Relaxed structures from a DFT study of the Ga vacancy at the threading edge (a-type) dislocation in GaN (P63mc)

They can include metastable forms and reference structures, such as a clean host or a free molecule. Learned potentials proposed many of the starting structures, and made any amorphous part.

The defect in the perfect supercell (Ga335N336, charge -1, net moment 2 μB), relaxed in r2SCAN:
671
Lattice="17.5099 -19.2996 0 20.6935 19.2996 0 0 0 10.3674" pbc="T T T"
Ga 15.889 -14.72 0.007
Ga 19.125 -14.71 0.015
Ga 1.564 -0.934 0.007
Ga 6.371 1.84 -0.001
Ga 3.189 1.86 0.015
N 15.914 -14.698 1.946
N 11.14 -11.946 1.948
N 14.323 -11.944 1.947
N 17.51 -11.945 1.947
N 9.549 -9.19 1.95
N 12.733 -9.188 1.949
N 15.918 -9.189 1.95
N 30.244 -6.434 1.949
N 6.367 -3.677 1.95
N 28.652 -3.676 1.948
N 31.835 -3.677 1.945
N 1.595 -0.925 1.946
N 4.778 -0.92 1.947
N 27.06 -0.919 1.949
N 30.243 -0.919 1.945
N 33.427 -0.92 1.936
N 36.611 -0.924 1.933
N 25.467 1.838 1.95
N 28.649 1.838 1.947
N 31.831 1.839 1.944
N 35.016 1.84 1.933
N 27.058 4.595 1.949
N 30.241 4.596 1.947
N 33.424 4.597 1.942
N 25.467 7.352 1.95
N 28.65 7.353 1.949
N 14.326 10.108 1.95
N 17.509 10.107 1.949
N 20.693 10.107 1.949
N 23.876 10.108 1.949
N 27.06 10.109 1.95
N 15.917 12.863 1.948
N 19.101 12.862 1.947
N 22.285 12.863 1.948
N 25.469 12.864 1.949
N 17.508 15.618 1.944
N 20.693 15.619 1.943
N 23.878 15.619 1.947
N 19.113 -14.693 1.952
N 22.291 -14.701 1.95
N 20.698 -11.941 1.951
N 23.88 -11.945 1.951
N 19.102 -9.189 1.951
N 22.287 -9.187 1.951
N 25.47 -9.189 1.951
N 7.958 -6.433 1.95
N 11.142 -6.433 1.95
N 14.326 -6.433 1.951
N 17.509 -6.433 1.951
N 20.694 -6.432 1.951
N 23.878 -6.432 1.951
N 27.061 -6.433 1.95
N 9.551 -3.676 1.951
N 12.734 -3.676 1.951
N 15.918 -3.676 1.952
N 19.101 -3.676 1.952
N 22.285 -3.676 1.951
N 25.469 -3.676 1.95
N 7.96 -0.919 1.951
N 11.143 -0.92 1.952
N 14.326 -0.92 1.952
N 17.51 -0.92 1.952
N 20.693 -0.92 1.951
N 23.876 -0.919 1.95
N 3.198 1.842 1.952
N 6.374 1.839 1.951
N 9.554 1.838 1.952
N 12.736 1.838 1.952
N 15.918 1.837 1.952
N 19.101 1.837 1.952
N 22.284 1.837 1.951
N 7.963 4.596 1.952
N 11.145 4.595 1.952
N 14.327 4.594 1.952
N 17.51 4.594 1.951
N 20.693 4.594 1.951
N 23.875 4.594 1.95
N 9.553 7.353 1.951
N 12.735 7.351 1.951
N 15.918 7.351 1.951
N 19.101 7.35 1.95
N 22.284 7.351 1.95
N 11.143 10.109 1.951
N 17.531 -17.449 2.057
Ga 36.653 0.943 2.526
Ga 17.513 -15.657 2.558
Ga 14.33 -15.634 2.574
Ga 20.691 -15.625 2.59
Ga 12.735 -12.871 2.584
Ga 15.918 -12.872 2.583
Ga 19.101 -12.867 2.587
Ga 22.285 -12.866 2.59
Ga 11.142 -10.111 2.587
Ga 14.325 -10.112 2.588
Ga 17.509 -10.113 2.588
Ga 20.694 -10.109 2.59
Ga 23.877 -10.109 2.59
Ga 27.061 -10.109 2.59
Ga 9.549 -7.353 2.588
Ga 12.733 -7.354 2.589
Ga 15.917 -7.355 2.589
Ga 19.101 -7.354 2.59
Ga 22.286 -7.352 2.59
Ga 25.47 -7.351 2.589
Ga 28.654 -7.351 2.588
Ga 4.772 -4.594 2.587
Ga 7.956 -4.595 2.589
Ga 11.141 -4.596 2.589
Ga 14.325 -4.597 2.59
Ga 17.509 -4.597 2.59
Ga 20.694 -4.596 2.59
Ga 23.878 -4.595 2.589
Ga 27.063 -4.594 2.588
Ga 30.248 -4.592 2.586
Ga 3.178 -1.835 2.583
Ga 6.363 -1.837 2.588
Ga 9.549 -1.838 2.59
Ga 12.733 -1.839 2.59
Ga 15.917 -1.839 2.59
Ga 19.102 -1.839 2.59
Ga 22.286 -1.838 2.59
Ga 25.471 -1.837 2.588
Ga 28.657 -1.836 2.586
Ga 31.844 -1.833 2.58
Ga 35.028 -1.829 2.57
Ga 1.564 0.939 2.558
Ga 4.774 0.919 2.587
Ga 7.959 0.919 2.59
Ga 11.142 0.918 2.59
Ga 14.326 0.918 2.59
Ga 17.51 0.918 2.59
Ga 20.694 0.918 2.59
Ga 23.878 0.919 2.589
Ga 27.062 0.919 2.587
Ga 30.248 0.92 2.584
Ga 33.44 0.922 2.57
Ga 6.367 3.676 2.59
Ga 9.551 3.676 2.59
Ga 12.734 3.676 2.59
Ga 15.918 3.676 2.59
Ga 19.102 3.676 2.59
Ga 22.285 3.676 2.589
Ga 25.469 3.676 2.588
Ga 28.654 3.675 2.586
Ga 31.839 3.674 2.582
Ga 7.959 6.433 2.59
Ga 11.143 6.433 2.59
Ga 14.326 6.433 2.59
Ga 17.51 6.433 2.589
Ga 20.693 6.433 2.589
Ga 23.877 6.433 2.588
Ga 27.061 6.433 2.587
Ga 30.245 6.432 2.586
Ga 12.735 9.191 2.589
Ga 15.918 9.191 2.588
Ga 19.101 9.191 2.588
Ga 22.285 9.191 2.588
Ga 25.468 9.19 2.588
Ga 28.652 9.19 2.588
Ga 14.327 11.949 2.587
Ga 17.51 11.949 2.586
Ga 20.692 11.949 2.586
Ga 23.875 11.948 2.587
Ga 27.059 11.947 2.588
Ga 15.921 14.708 2.584
Ga 19.101 14.708 2.582
Ga 22.281 14.708 2.584
Ga 20.686 17.471 2.574
N 14.322 -15.619 4.526
N 17.511 -15.598 4.543
N 20.699 -15.62 4.539
N 12.732 -12.864 4.538
N 15.915 -12.857 4.535
N 19.105 -12.857 4.539
N 22.288 -12.864 4.543
N 11.141 -10.108 4.541
N 14.324 -10.106 4.541
N 17.51 -10.107 4.542
N 20.695 -10.106 4.543
N 23.878 -10.108 4.543
N 27.061 -10.109 4.543
N 9.55 -7.352 4.542
N 12.733 -7.351 4.542
N 15.918 -7.351 4.543
N 19.102 -7.351 4.543
N 22.286 -7.35 4.543
N 25.469 -7.351 4.543
N 28.652 -7.352 4.542
N 4.777 -4.598 4.541
N 7.959 -4.595 4.542
N 11.142 -4.595 4.543
N 14.326 -4.595 4.543
N 17.51 -4.595 4.543
N 20.693 -4.595 4.543
N 23.877 -4.594 4.543
N 27.06 -4.595 4.541
N 30.244 -4.596 4.539
N 3.189 -1.844 4.535
N 6.368 -1.839 4.542
N 9.551 -1.838 4.543
N 12.735 -1.838 4.543
N 15.918 -1.838 4.544
N 19.101 -1.838 4.543
N 22.285 -1.838 4.543
N 25.468 -1.838 4.542
N 28.652 -1.838 4.539
N 31.835 -1.839 4.535
N 35.016 -1.843 4.525
N 1.614 0.908 4.543
N 4.784 0.918 4.539
N 7.963 0.919 4.543
N 11.144 0.919 4.544
N 14.327 0.918 4.544
N 17.51 0.918 4.544
N 20.693 0.918 4.543
N 23.876 0.919 4.542
N 27.058 0.919 4.54
N 30.241 0.919 4.537
N 33.422 0.918 4.525
N 36.598 0.911 4.521
N 6.371 3.677 4.543
N 9.553 3.676 4.543
N 12.735 3.675 4.544
N 15.918 3.675 4.543
N 19.101 3.675 4.543
N 22.284 3.675 4.543
N 25.467 3.676 4.541
N 28.65 3.676 4.539
N 31.833 3.677 4.536
N 7.961 6.434 4.543
N 11.143 6.433 4.543
N 14.326 6.432 4.543
N 17.509 6.432 4.543
N 20.693 6.432 4.542
N 23.876 6.432 4.542
N 27.059 6.433 4.541
N 30.242 6.434 4.539
N 12.734 9.189 4.542
N 15.918 9.189 4.542
N 19.101 9.188 4.541
N 22.285 9.189 4.541
N 25.468 9.189 4.541
N 28.651 9.19 4.541
N 14.325 11.945 4.54
N 17.509 11.945 4.539
N 20.693 11.945 4.54
N 23.877 11.945 4.541
N 27.06 11.946 4.542
N 15.916 14.701 4.537
N 19.101 14.701 4.536
N 22.286 14.701 4.537
N 20.695 17.456 4.526
Ga 17.506 -17.464 5.116
Ga 15.917 -14.705 5.165
Ga 19.098 -14.704 5.171
Ga 22.283 -14.706 5.181
Ga 17.508 -11.952 5.179
Ga 11.144 -11.95 5.178
Ga 14.326 -11.95 5.178
Ga 20.692 -11.948 5.181
Ga 23.876 -11.948 5.181
Ga 9.55 -9.191 5.18
Ga 12.734 -9.192 5.18
Ga 15.917 -9.193 5.18
Ga 19.1 -9.193 5.181
Ga 22.285 -9.19 5.182
Ga 25.469 -9.19 5.181
Ga 7.957 -6.433 5.18
Ga 11.141 -6.434 5.181
Ga 14.325 -6.435 5.181
Ga 17.509 -6.435 5.181
Ga 20.693 -6.434 5.182
Ga 23.878 -6.433 5.181
Ga 27.062 -6.432 5.18
Ga 30.246 -6.431 5.179
Ga 6.364 -3.675 5.18
Ga 9.549 -3.676 5.181
Ga 12.733 -3.677 5.182
Ga 15.917 -3.678 5.182
Ga 19.101 -3.677 5.182
Ga 22.286 -3.677 5.181
Ga 25.47 -3.676 5.18
Ga 28.655 -3.674 5.178
Ga 31.84 -3.672 5.176
Ga 1.59 -0.919 5.165
Ga 4.77 -0.918 5.179
Ga 7.956 -0.919 5.181
Ga 11.141 -0.92 5.182
Ga 14.325 -0.92 5.182
Ga 17.509 -0.92 5.182
Ga 20.694 -0.92 5.182
Ga 23.878 -0.919 5.181
Ga 27.063 -0.919 5.179
Ga 30.249 -0.918 5.175
Ga 33.435 -0.915 5.17
Ga 36.611 -0.912 5.16
Ga 3.182 1.835 5.171
Ga 6.366 1.837 5.181
Ga 9.55 1.837 5.182
Ga 12.734 1.837 5.182
Ga 15.918 1.837 5.182
Ga 19.102 1.837 5.182
Ga 22.286 1.838 5.181
Ga 25.47 1.838 5.18
Ga 28.655 1.837 5.178
Ga 31.842 1.836 5.173
Ga 35.025 1.834 5.16
Ga 7.958 4.595 5.182
Ga 11.142 4.595 5.182
Ga 14.326 4.595 5.182
Ga 17.51 4.595 5.182
Ga 20.694 4.595 5.181
Ga 23.877 4.595 5.181
Ga 27.062 4.594 5.179
Ga 30.247 4.593 5.177
Ga 33.432 4.591 5.173
Ga 9.551 7.352 5.182
Ga 12.734 7.352 5.181
Ga 15.918 7.353 5.181
Ga 19.101 7.353 5.181
Ga 22.285 7.353 5.18
Ga 25.469 7.352 5.18
Ga 28.653 7.351 5.179
Ga 11.143 10.11 5.181
Ga 14.326 10.11 5.18
Ga 17.51 10.111 5.179
Ga 20.693 10.111 5.179
Ga 23.876 10.11 5.18
Ga 27.06 10.109 5.18
Ga 15.919 12.869 5.178
Ga 19.101 12.87 5.177
Ga 22.284 12.869 5.178
Ga 25.467 12.867 5.179
Ga 17.511 15.63 5.173
Ga 20.691 15.629 5.173
Ga 23.875 15.625 5.177
N 17.504 -17.465 7.093
N 15.909 -14.702 7.116
N 19.11 -14.703 7.122
N 22.289 -14.702 7.134
N 11.14 -11.945 7.131
N 14.325 -11.946 7.131
N 17.51 -11.95 7.134
N 20.694 -11.946 7.135
N 23.879 -11.946 7.135
N 9.549 -9.189 7.133
N 12.733 -9.189 7.133
N 15.918 -9.191 7.134
N 19.101 -9.19 7.134
N 22.286 -9.189 7.135
N 25.47 -9.189 7.135
N 7.958 -6.433 7.134
N 11.142 -6.433 7.134
N 14.326 -6.433 7.135
N 17.509 -6.433 7.135
N 20.693 -6.433 7.135
N 23.877 -6.433 7.135
N 27.061 -6.433 7.134
N 30.244 -6.433 7.132
N 6.366 -3.676 7.133
N 9.55 -3.676 7.135
N 12.734 -3.676 7.135
N 15.918 -3.677 7.135
N 19.101 -3.676 7.135
N 22.285 -3.676 7.135
N 25.469 -3.676 7.134
N 28.652 -3.676 7.132
N 31.836 -3.676 7.129
N 1.589 -0.928 7.116
N 4.773 -0.918 7.133
N 7.958 -0.919 7.135
N 11.143 -0.92 7.135
N 14.326 -0.92 7.136
N 17.509 -0.92 7.136
N 20.693 -0.92 7.135
N 23.876 -0.92 7.134
N 27.06 -0.919 7.132
N 30.244 -0.919 7.129
N 33.43 -0.918 7.123
N 36.615 -0.932 7.103
N 3.189 1.844 7.122
N 6.369 1.838 7.135
N 9.552 1.838 7.135
N 12.735 1.837 7.136
N 15.918 1.837 7.136
N 19.101 1.837 7.135
N 22.284 1.837 7.135
N 25.467 1.838 7.133
N 28.65 1.838 7.131
N 31.833 1.838 7.125
N 35.01 1.847 7.103
N 7.962 4.596 7.135
N 11.144 4.595 7.135
N 14.327 4.594 7.135
N 17.509 4.594 7.135
N 20.693 4.594 7.135
N 23.875 4.594 7.134
N 27.058 4.595 7.132
N 30.24 4.596 7.13
N 33.422 4.599 7.126
N 9.552 7.353 7.135
N 12.735 7.351 7.135
N 15.918 7.351 7.134
N 19.101 7.35 7.134
N 22.284 7.351 7.134
N 25.467 7.352 7.133
N 28.65 7.353 7.132
N 11.143 10.11 7.134
N 14.326 10.108 7.133
N 17.509 10.107 7.133
N 20.693 10.107 7.133
N 23.876 10.108 7.133
N 27.06 10.109 7.133
N 15.917 12.864 7.131
N 19.101 12.862 7.13
N 22.285 12.863 7.131
N 25.468 12.865 7.133
N 17.508 15.621 7.125
N 20.693 15.617 7.126
N 23.877 15.622 7.131
Ga 17.504 -15.648 7.729
Ga 1.567 0.927 7.729
Ga 14.326 -15.631 7.761
Ga 20.69 -15.625 7.767
Ga 12.734 -12.87 7.769
Ga 15.917 -12.879 7.771
Ga 19.1 -12.876 7.773
Ga 22.284 -12.867 7.772
Ga 11.142 -10.111 7.771
Ga 14.326 -10.114 7.771
Ga 17.509 -10.116 7.772
Ga 20.692 -10.112 7.773
Ga 23.877 -10.109 7.773
Ga 27.061 -10.109 7.773
Ga 9.549 -7.353 7.772
Ga 12.733 -7.354 7.772
Ga 15.917 -7.356 7.773
Ga 19.101 -7.355 7.773
Ga 22.285 -7.353 7.773
Ga 25.47 -7.352 7.773
Ga 28.654 -7.351 7.772
Ga 4.771 -4.593 7.771
Ga 7.955 -4.594 7.772
Ga 11.141 -4.596 7.773
Ga 14.325 -4.597 7.774
Ga 17.509 -4.597 7.774
Ga 20.693 -4.596 7.774
Ga 23.878 -4.595 7.773
Ga 27.063 -4.594 7.772
Ga 30.248 -4.592 7.77
Ga 3.172 -1.833 7.771
Ga 6.36 -1.835 7.772
Ga 9.547 -1.838 7.773
Ga 12.733 -1.839 7.774
Ga 15.917 -1.839 7.774
Ga 19.101 -1.839 7.774
Ga 22.286 -1.839 7.773
Ga 25.471 -1.838 7.772
Ga 28.657 -1.836 7.77
Ga 31.845 -1.833 7.766
Ga 35.031 -1.83 7.769
Ga 4.765 0.923 7.773
Ga 7.956 0.919 7.773
Ga 11.141 0.918 7.774
Ga 14.326 0.918 7.774
Ga 17.51 0.918 7.774
Ga 20.694 0.918 7.773
Ga 23.878 0.919 7.772
Ga 27.063 0.919 7.771
Ga 30.249 0.92 7.768
Ga 33.44 0.925 7.769
Ga 36.609 0.918 7.78
Ga 6.366 3.675 7.772
Ga 9.55 3.676 7.774
Ga 12.734 3.676 7.774
Ga 15.918 3.676 7.774
Ga 19.102 3.676 7.773
Ga 22.285 3.676 7.773
Ga 25.469 3.676 7.772
Ga 28.654 3.675 7.77
Ga 31.838 3.673 7.765
Ga 7.959 6.433 7.773
Ga 11.143 6.433 7.774
Ga 14.326 6.433 7.773
Ga 17.51 6.433 7.773
Ga 20.693 6.433 7.773
Ga 23.877 6.433 7.772
Ga 27.061 6.433 7.771
Ga 30.245 6.432 7.77
Ga 12.735 9.191 7.773
Ga 15.918 9.191 7.772
Ga 19.101 9.191 7.772
Ga 22.285 9.191 7.772
Ga 25.468 9.19 7.772
Ga 28.652 9.19 7.771
Ga 14.327 11.949 7.771
Ga 17.51 11.949 7.77
Ga 20.692 11.949 7.77
Ga 23.875 11.948 7.771
Ga 27.059 11.948 7.772
Ga 15.922 14.708 7.768
Ga 19.1 14.707 7.765
Ga 22.282 14.707 7.768
Ga 20.686 17.466 7.761
N 17.512 -15.41 9.635
N 1.776 0.816 9.635
N 36.496 0.852 9.643
N 14.313 -15.62 9.713
N 20.706 -15.616 9.723
N 12.729 -12.864 9.722
N 15.91 -12.86 9.724
N 19.111 -12.858 9.726
N 22.291 -12.862 9.726
N 11.14 -10.108 9.725
N 14.324 -10.106 9.724
N 17.51 -10.11 9.725
N 20.696 -10.104 9.726
N 23.879 -10.107 9.727
N 27.062 -10.109 9.726
N 9.55 -7.351 9.726
N 12.733 -7.351 9.726
N 15.918 -7.352 9.726
N 19.102 -7.352 9.727
N 25.469 -7.351 9.726
N 28.652 -7.352 9.725
N 22.286 -7.35 9.727
N 4.776 -4.598 9.724
N 7.958 -4.595 9.726
N 11.142 -4.595 9.726
N 14.326 -4.595 9.727
N 17.509 -4.595 9.727
N 20.693 -4.595 9.727
N 23.877 -4.594 9.726
N 27.06 -4.595 9.725
N 30.243 -4.596 9.723
N 35.014 -1.86 9.717
N 3.184 -1.848 9.724
N 6.366 -1.837 9.725
N 9.55 -1.838 9.727
N 12.734 -1.838 9.727
N 15.918 -1.839 9.727
N 19.101 -1.839 9.727
N 22.284 -1.838 9.727
N 25.468 -1.838 9.725
N 28.651 -1.838 9.723
N 31.834 -1.839 9.719
N 4.787 0.923 9.726
N 7.964 0.919 9.726
N 11.145 0.918 9.727
N 14.327 0.918 9.727
N 17.51 0.918 9.727
N 20.692 0.918 9.727
N 23.875 0.918 9.726
N 27.056 0.919 9.724
N 30.234 0.92 9.72
N 33.406 0.925 9.717
N 6.374 3.678 9.726
N 9.554 3.676 9.727
N 12.736 3.675 9.727
N 15.918 3.675 9.727
N 19.101 3.675 9.727
N 22.284 3.675 9.726
N 25.466 3.676 9.725
N 28.648 3.677 9.723
N 31.827 3.679 9.718
N 7.962 6.435 9.727
N 11.144 6.433 9.727
N 14.326 6.432 9.727
N 17.509 6.431 9.726
N 20.693 6.431 9.726
N 23.876 6.432 9.726
N 27.058 6.433 9.725
N 30.24 6.435 9.723
N 12.734 9.189 9.726
N 15.917 9.188 9.725
N 19.101 9.187 9.725
N 22.285 9.188 9.725
N 25.468 9.189 9.725
N 28.651 9.191 9.725
N 14.324 11.943 9.724
N 17.508 11.942 9.723
N 20.693 11.943 9.723
N 23.877 11.945 9.724
N 27.06 11.946 9.725
N 15.914 14.695 9.72
N 19.099 14.695 9.718
N 22.284 14.699 9.722
N 20.689 17.449 9.713
Ga 33.441 -0.911 10.346
Ga 36.621 -0.877 10.342
Ga 35.061 1.825 10.342
Ga 22.291 -14.701 10.366
Ga 17.507 -11.957 10.361
Ga 11.142 -11.949 10.362
Ga 14.321 -11.949 10.362
Ga 20.697 -11.944 10.366
Ga 23.879 -11.946 10.365
Ga 9.55 -9.191 10.363
Ga 12.733 -9.191 10.363
Ga 15.917 -9.194 10.364
Ga 19.1 -9.193 10.364
Ga 22.286 -9.189 10.365
Ga 25.47 -9.189 10.365
Ga 7.957 -6.433 10.364
Ga 11.141 -6.434 10.364
Ga 14.326 -6.435 10.365
Ga 17.509 -6.436 10.365
Ga 20.693 -6.435 10.365
Ga 23.878 -6.433 10.365
Ga 27.062 -6.432 10.364
Ga 30.246 -6.431 10.362
Ga 6.363 -3.674 10.363
Ga 9.548 -3.676 10.365
Ga 12.733 -3.677 10.365
Ga 15.917 -3.678 10.365
Ga 19.101 -3.678 10.365
Ga 22.285 -3.677 10.365
Ga 25.47 -3.676 10.364
Ga 28.655 -3.674 10.362
Ga 31.84 -3.672 10.358
Ga 4.766 -0.916 10.361
Ga 7.955 -0.919 10.365
Ga 11.141 -0.92 10.365
Ga 14.325 -0.92 10.366
Ga 17.509 -0.92 10.366
Ga 20.694 -0.92 10.365
Ga 23.878 -0.919 10.364
Ga 27.063 -0.919 10.362
Ga 30.25 -0.917 10.358
Ga 9.551 1.838 10.366
Ga 12.734 1.837 10.366
Ga 15.918 1.837 10.366
Ga 19.101 1.837 10.365
Ga 22.285 1.837 10.365
Ga 25.469 1.838 10.364
Ga 28.652 1.838 10.361
Ga 31.836 1.837 10.358
Ga 7.961 4.596 10.366
Ga 11.143 4.595 10.366
Ga 14.326 4.595 10.366
Ga 17.51 4.595 10.365
Ga 20.693 4.595 10.365
Ga 23.877 4.595 10.364
Ga 27.061 4.595 10.363
Ga 30.244 4.594 10.36
Ga 33.426 4.588 10.357
Ga 9.552 7.353 10.365
Ga 12.734 7.352 10.365
Ga 15.918 7.352 10.365
Ga 19.101 7.352 10.364
Ga 22.285 7.352 10.364
Ga 25.469 7.352 10.364
Ga 28.652 7.352 10.363
Ga 11.143 10.11 10.364
Ga 14.326 10.109 10.364
Ga 17.509 10.109 10.363
Ga 20.693 10.109 10.363
Ga 23.876 10.11 10.363
Ga 27.06 10.109 10.364
Ga 15.917 12.866 10.361
Ga 19.101 12.867 10.361
Ga 22.283 12.867 10.362
Ga 25.467 12.866 10.363
Ga 17.509 15.624 10.358
Ga 20.686 15.626 10.357
Ga 23.873 15.62 10.362
